Relaxed crystal structures

Co4Nb2O9 (P-3c1), relaxed in r2SCAN+U:
{"group": "P-3c1", "cell": {"a": 5.183, "c": 14.096}, "sites": [["Co", "4d", "1/3", "2/3", 0.0158], ["Co", "4d", "1/3", "2/3", 0.3056], ["Nb", "4c", 0, 0, 0.1415], ["O", "6f", 0.2874, 0, 0.25], ["O", "12g", 0.023, 0.3421, 0.9158]]}

La3Co2NbO9 (P21/c), relaxed in r2SCAN+U:
{"group": "P2_1/c", "cell": {"a": 13.777, "b": 5.76, "c": 9.708, "beta": 89.55}, "sites": [["Nb", "2c", 0, 0.5, 0], ["Nb", "2d", 0.5, 0, 0.5], ["Co", "4e", 0.3358, 0.5043, 0.6646], ["Co", "4e", 0.1652, 0.0077, 0.83], ["La", "4e", 0.0958, 0.0396, 0.1673], ["La", "4e", 0.3967, 0.0526, 0.8331], ["La", "4e", 0.7465, 0.0652, 0.5107], ["O", "4e", 0.1104, 0.4691, 0.1289], ["O", "4e", 0.4534, 0.4711, 0.8071], ["O", "4e", 0.7754, 0.4754, 0.4789], ["O", "4e", 0.2484, 0.3041, 0.7947], ["O", "4e", 0.581, 0.2828, 0.4732], ["O", "4e", 0.9195, 0.3025, 0.1239], ["O", "4e", 0.3887, 0.3054, 0.0629], ["O", "4e", 0.7216, 0.2949, 0.7418], ["O", "4e", 0.0453, 0.2832, 0.4004]]}

BiCoNbO5 (Pbam), relaxed in r2SCAN+U:
{"group": "Pbam", "cell": {"a": 8.036, "b": 8.628, "c": 6.088}, "sites": [["Bi", "4g", 0.1813, 0.1589, 0], ["Co", "4f", 0, 0.5, 0.2441], ["Nb", "4h", 0.3669, 0.3558, 0.5], ["O", "4e", 0, 0, 0.2989], ["O", "4g", 0.1687, 0.4497, 0], ["O", "4h", 0.1539, 0.421, 0.5], ["O", "8i", 0.3699, 0.2106, 0.2621]]}

La3Co2NbO9 (P21/c), relaxed in r2SCAN+U:
{"group": "P2_1/n", "cell": {"a": 5.589, "b": 5.746, "c": 24.068, "beta": 89.77}, "sites": [["Co", "2b", 0.5, 0, 0], ["Co", "2c", 0, 0.5, 0], ["Co", "4e", 0.4978, 0.012, 0.3346], ["Nb", "4e", -0.002, 0.509, 0.3342], ["La", "4e", 0.9862, 0.0688, 0.0758], ["La", "4e", 0.9945, 0.05, 0.4239], ["La", "4e", 0.9896, 0.0349, 0.7498], ["O", "4e", 0.0917, 0.4738, 0.0852], ["O", "4e", 0.0868, 0.4818, 0.4115], ["O", "4e", 0.0883, 0.4655, 0.7484], ["O", "4e", 0.6936, 0.2993, 0.0143], ["O", "4e", 0.7145, 0.3144, 0.3459], ["O", "4e", 0.7202, 0.2876, 0.6849], ["O", "4e", 0.6903, 0.2957, 0.1521], ["O", "4e", 0.6998, 0.3058, 0.4857], ["O", "4e", 0.7015, 0.2665, 0.8143]]}

Bi2Co4O9 (Pbam), relaxed in r2SCAN+U:
{"group": "Pbam", "cell": {"a": 7.69, "b": 8.284, "c": 5.815}, "sites": [["Bi", "4g", 0.1606, 0.1642, 0], ["Co", "4f", 0, 0.5, 0.2538], ["Co", "4h", 0.3559, 0.3313, 0.5], ["O", "2b", 0, 0, 0.5], ["O", "8i", 0.3647, 0.1954, 0.2433], ["O", "4h", 0.1295, 0.4109, 0.5], ["O", "4g", 0.1451, 0.4246, 0]]}

TlCo4NbO7 (P63mc), relaxed in r2SCAN+U:
{"group": "P6_3mc", "cell": {"a": 6.164, "c": 10.015}, "sites": [["Nb", "2b", "2/3", "1/3", 0.875], ["Tl", "2b", "2/3", "1/3", 0.502], ["Co", "2a", 0, 0, 0.4385], ["Co", "6c", 0.1741, 0.8259, 0.687], ["O", "6c", 0.5127, 0.4873, 0.7606], ["O", "2a", 0, 0, 0.2421], ["O", "6c", 0.1792, 0.8208, 0.4909]]}

Ac3Co2NbO9 (P21/c), relaxed in r2SCAN+U:
{"group": "P2_1/c", "cell": {"a": 14.069, "b": 5.77, "c": 9.908, "beta": 89.87}, "sites": [["Nb", "2c", 0, 0.5, 0], ["Nb", "2d", 0.5, 0, 0.5], ["Co", "4e", 0.3348, 0.5015, 0.6642], ["Co", "4e", 0.1659, 0.0062, 0.8302], ["Ac", "4e", 0.0973, 0.0244, 0.1658], ["Ac", "4e", 0.3993, 0.0352, 0.8325], ["Ac", "4e", 0.748, 0.0461, 0.5079], ["O", "4e", 0.1037, 0.4803, 0.1353], ["O", "4e", 0.4452, 0.4861, 0.8151], ["O", "4e", 0.7677, 0.4849, 0.4865], ["O", "4e", 0.2497, 0.2904, 0.7834], ["O", "4e", 0.5801, 0.2748, 0.4586], ["O", "4e", 0.9204, 0.2909, 0.1131], ["O", "4e", 0.3959, 0.2953, 0.0661], ["O", "4e", 0.7304, 0.281, 0.7449], ["O", "4e", 0.0535, 0.2738, 0.4038]]}

Bi3Co2NbO9 (P21/c), relaxed in r2SCAN+U:
{"group": "P2_1/c", "cell": {"a": 13.669, "b": 5.814, "c": 9.627, "beta": 88.55}, "sites": [["Nb", "2c", 0, 0.5, 0], ["Nb", "2d", 0.5, 0, 0.5], ["Co", "4e", 0.3408, 0.4951, 0.6601], ["Co", "4e", 0.1608, 0.0054, 0.8352], ["Bi", "4e", 0.103, 0.0637, 0.1719], ["Bi", "4e", 0.3991, 0.0369, 0.8306], ["Bi", "4e", 0.7526, 0.0775, 0.5268], ["O", "4e", 0.1068, 0.4602, 0.137], ["O", "4e", 0.4641, 0.4575, 0.7982], ["O", "4e", 0.7786, 0.4656, 0.4709], ["O", "4e", 0.2372, 0.3158, 0.7897], ["O", "4e", 0.5814, 0.2884, 0.4873], ["O", "4e", 0.9025, 0.3222, 0.1221], ["O", "4e", 0.3874, 0.3137, 0.0634], ["O", "4e", 0.7109, 0.2819, 0.7259], ["O", "4e", 0.0452, 0.2843, 0.4109]]}

Bi3Co2NbO9 (Pc), relaxed in r2SCAN+U:
{"group": "Pc", "cell": {"a": 13.77, "b": 5.742, "c": 9.83, "beta": 88.9}, "sites": [["Nb", "2a", 0, 0.2402, 0], ["Nb", "2a", 0.499, 0.7417, 0.5095], ["Co", "2a", 0.3451, 0.2481, 0.6729], ["Co", "2a", 0.6689, 0.2463, 0.3448], ["Co", "2a", 0.1695, 0.753, 0.8332], ["Co", "2a", 0.8417, 0.7534, 0.1695], ["Bi", "2a", 0.1096, 0.8103, 0.1779], ["Bi", "2a", 0.9167, 0.7019, 0.8558], ["Bi", "2a", 0.4107, 0.7793, 0.8363], ["Bi", "2a", 0.6095, 0.695, 0.1666], ["Bi", "2a", 0.7471, 0.8072, 0.5316], ["Bi", "2a", 0.2475, 0.6694, 0.4765], ["O", "2a", 0.1129, 0.2217, 0.1291], ["O", "2a", 0.9111, 0.2855, 0.8488], ["O", "2a", 0.4513, 0.2296, 0.8332], ["O", "2a", 0.5438, 0.3155, 0.2226], ["O", "2a", 0.7896, 0.2038, 0.4688], ["O", "2a", 0.2259, 0.2895, 0.5348], ["O", "2a", 0.2374, 0.0658, 0.7892], ["O", "2a", 0.7405, 0.4821, 0.2063], ["O", "2a", 0.6013, -0.0082, 0.4833], ["O", "2a", 0.4271, 0.4444, 0.5346], ["O", "2a", 0.9162, 0.0748, 0.118], ["O", "2a", 0.1091, 0.4233, 0.8758], ["O", "2a", 0.406, 0.0626, 0.0995], ["O", "2a", 0.6172, 0.4789, 0.9758], ["O", "2a", 0.7244, 0.0119, 0.7145], ["O", "2a", 0.2948, 0.4591, 0.2819], ["O", "2a", 0.0475, 0.0484, 0.4053], ["O", "2a", 0.9559, 0.4455, 0.5599]]}

La5Co3NbO13 (P21), relaxed in r2SCAN+U:
{"group": "P2_1", "cell": {"a": 5.579, "b": 5.707, "c": 18.622, "beta": 98.57}, "sites": [["La", "2a", 0.76, 0.965, -0.0004], ["La", "2a", 0.8604, 0.0493, 0.2287], ["La", "2a", 0.3768, 0.5691, 0.2277], ["La", "2a", 0.9562, 0.953, 0.4247], ["La", "2a", 0.4679, 0.4531, 0.4241], ["Co", "2a", 0.3037, 0.0107, 0.1106], ["Co", "2a", 0.918, 0.5013, 0.3314], ["Co", "2a", 0.4101, 0.0063, 0.3284], ["Nb", "2a", 0.8037, 0.5093, 0.1108], ["O", "2a", 0.6639, 0.5348, 0.0024], ["O", "2a", 0.5254, 0.3174, 0.126], ["O", "2a", 0.0758, 0.7113, 0.086], ["O", "2a", 0.6253, 0.7994, 0.128], ["O", "2a", 0.9934, 0.2331, 0.0848], ["O", "2a", 0.9411, 0.4849, 0.2121], ["O", "2a", 0.2669, 0.9779, 0.2153], ["O", "2a", 0.6125, 0.3006, 0.3099], ["O", "2a", 0.6997, 0.7962, 0.3104], ["O", "2a", 0.2191, 0.7057, 0.3444], ["O", "2a", 0.122, 0.2066, 0.3452], ["O", "2a", 0.9047, 0.5287, 0.4503], ["O", "2a", 0.5454, 0.0297, 0.4499]]}

Co3Cm5NbO13 (P21), relaxed in r2SCAN+U:
{"group": "P2_1", "cell": {"a": 5.461, "b": 5.77, "c": 18.099, "beta": 98.7}, "sites": [["Cm", "2a", 0.7686, 0.955, -0.0001], ["Cm", "2a", 0.8496, 0.0694, 0.2304], ["Cm", "2a", 0.3815, 0.5898, 0.2301], ["Cm", "2a", 0.959, 0.9339, 0.427], ["Cm", "2a", 0.4668, 0.4344, 0.4264], ["Co", "2a", 0.3021, 0.0186, 0.112], ["Co", "2a", 0.9195, 0.5013, 0.3336], ["Co", "2a", 0.409, 0.0079, 0.3308], ["Nb", "2a", 0.8017, 0.5153, 0.1121], ["O", "2a", 0.6439, 0.5528, 0.0019], ["O", "2a", 0.5156, 0.3317, 0.1307], ["O", "2a", 0.0793, 0.711, 0.0835], ["O", "2a", 0.6356, 0.808, 0.135], ["O", "2a", 0.9798, 0.2343, 0.0811], ["O", "2a", 0.9607, 0.4747, 0.214], ["O", "2a", 0.2467, 0.9731, 0.2174], ["O", "2a", 0.6017, 0.3109, 0.3083], ["O", "2a", 0.7072, 0.8056, 0.3089], ["O", "2a", 0.2332, 0.6977, 0.3507], ["O", "2a", 0.1129, 0.1988, 0.3516], ["O", "2a", 0.8817, 0.5398, 0.4518], ["O", "2a", 0.5685, 0.0402, 0.4511]]}
